Relaxed surfaces of AlMn3Si4La4B12 (C222)

Miller indices refer to the conventional cell with roughly a = 5.9 Å, b = 18.9 Å, c = 5.9 Å. A slab's termination, or an adsorbate's site, needn't be the most stable one. Unless it was free, the lattice is the bulk crystal's, which may come from another functional.

A (010) slab (2 Al, 24 B, 8 La, 6 Mn and 8 Si atoms, net moment 0.2 μB), relaxed in r2SCAN with the first 22 atoms held:
48
Lattice="5.8878 0 0 0 5.8852 0 0 0 33.1592" pbc="T T F"
B 1.48 1.465 12.699
B 4.408 4.42 12.699
B 0.59 0.59 13.959
B 2.354 0.59 13.967
B 0.591 2.352 13.955
B 2.353 2.352 13.971
B 3.535 3.533 13.971
B 5.297 3.533 13.955
B 3.534 5.296 13.967
B 5.298 5.296 13.959
B 1.464 1.465 15.228
B 4.424 4.42 15.228
La 4.42 1.469 15.891
La 1.468 4.416 15.891
Si 1.498 1.503 17.268
Si 4.389 4.382 17.268
Al 0 0 18.687
Mn 2.944 0 18.687
Mn 0 2.943 18.687
Mn 2.944 2.943 18.687
Si 4.389 1.503 20.106
Si 1.498 4.382 20.106
Si 4.461 1.514 8.055
Si 1.427 4.371 8.055
Al 2.944 0 9.182
Mn 0 0 9.258
Mn 0 2.943 9.295
Mn 2.944 2.943 9.254
Si 1.455 1.491 10.675
Si 4.433 4.394 10.675
La 4.408 1.465 12.007
La 1.479 4.42 12.007
La 1.469 1.467 21.513
La 4.419 4.418 21.513
B 4.423 1.464 22.151
B 1.465 4.421 22.151
B 3.535 0.59 23.43
B 5.297 0.59 23.432
B 3.535 2.352 23.424
B 5.297 2.352 23.43
B 0.591 3.533 23.43
B 2.353 3.533 23.424
B 0.59 5.295 23.432
B 2.353 5.295 23.43
B 4.415 1.472 24.735
B 1.473 4.413 24.735
La 1.473 1.472 25.203
La 4.415 4.413 25.203
